Relaxed surfaces of MoO2Cl2 (Fmm2)

Miller indices refer to the conventional cell with roughly a = 13.3 Å, b = 5.5 Å, c = 5.5 Å. A slab's termination, or an adsorbate's site, needn't be the most stable one. Unless it was free, the lattice is the bulk crystal's, which may come from another functional.

A (100) slab (4 Cl, 2 Mo and 4 O atoms), relaxed in r2SCAN+rVV10:
10
Lattice="3.8989 0 0 -0.0332 3.8988 0 0 0 25.9056" pbc="T T F"
Cl 0.348 3.52 7.282
O 0.192 1.698 9.517
O 2.17 3.692 9.517
Mo -0.018 3.884 9.515
Cl 0.35 3.518 11.747
Cl 2.316 1.569 14.158
O 0.237 1.742 16.389
Mo 1.948 1.935 16.391
O 2.125 3.647 16.389
Cl 2.314 1.571 18.624

A (210) slab (12 Cl, 6 Mo and 12 O atoms), relaxed in r2SCAN+rVV10:
30
Lattice="5.5373 0 0 2.7687 8.7878 0 0 0 28.0863" pbc="T T F"
Cl 7.585 8.27 6.989
O 1.501 1.033 8.365
Mo 0.156 0.222 8.927
Cl 5.011 5.251 9.435
O 6.412 7.972 9.669
O 3.604 7.755 9.901
Cl 4.73 1.827 10.154
Mo 5.536 7.031 10.788
Cl 2.167 3.569 11.58
O 6.789 6.29 11.709
O 4.003 5.984 12.056
Cl 5.007 8.695 12.278
Mo 2.736 5.296 12.987
Cl 5.021 1.877 13.803
O 6.378 4.618 13.925
O 3.609 4.382 14.162
Cl 2.253 7.123 14.283
Mo 5.505 3.704 15.099
Cl 2.238 0.305 15.808
O 1.235 3.016 16.03
O 4.02 2.71 16.377
Cl 4.936 5.431 16.506
Mo 2.767 1.969 17.299
Cl 7.499 7.172 17.932
O 0.835 1.245 18.185
O 3.643 1.028 18.418
Cl 2.242 3.749 18.651
Mo 2.925 8.778 19.159
O 4.269 7.967 19.721
Cl 4.817 0.73 21.097

A (100) slab (6 Cl, 3 Mo and 6 O atoms), relaxed in r2SCAN+rVV10 with the first 5 atoms held:
15
Lattice="3.8989 0 0 -0.0332 3.8988 0 0 0 32.7672" pbc="T T F"
Cl 2.317 1.569 14.152
O 0.236 1.744 16.384
Mo 1.947 1.935 16.384
O 2.124 3.648 16.384
Cl 2.317 1.569 18.616
Cl 0.348 3.52 7.282
O 0.192 1.698 9.517
O 2.17 3.692 9.517
Mo -0.018 3.884 9.515
Cl 0.35 3.518 11.747
Cl 0.35 3.518 21.02
O 0.192 1.698 23.25
O 2.17 3.692 23.25
Mo -0.018 3.884 23.252
Cl 0.348 3.52 25.485
